Relaxed crystal structures

PrSi2 (I41/amd), relaxed in r2SCAN:
{"group": "I4_1/amd", "origin": 1, "cell": {"a": 4.304, "c": 13.713}, "sites": [["Pr", "4a", 0, 0, 0], ["Si", "8e", 0, 0, 0.4149]]}

CeSi2 (I41/amd), no spin, relaxed in r2SCAN:
{"group": "I4_1/amd", "origin": 1, "cell": {"a": 4.103, "c": 14.085}, "sites": [["Ce", "4a", 0, 0, 0], ["Si", "8e", 0, 0, 0.4164]]}

CeSi2 (I41/amd), relaxed in r2SCAN:
{"group": "I4_1/amd", "origin": 1, "cell": {"a": 4.159, "c": 14.101}, "sites": [["Ce", "4a", 0, 0, 0], ["Si", "8e", 0, 0, 0.4162]]}

YGe2 (Cmcm), relaxed in r2SCAN:
{"group": "Cmcm", "cell": {"a": 3.993, "b": 16.652, "c": 3.881}, "sites": [["Y", "4c", 0, 0.1069, 0.25], ["Ge", "4c", 0, 0.4526, 0.25], ["Ge", "4c", 0, 0.7455, 0.25]]}
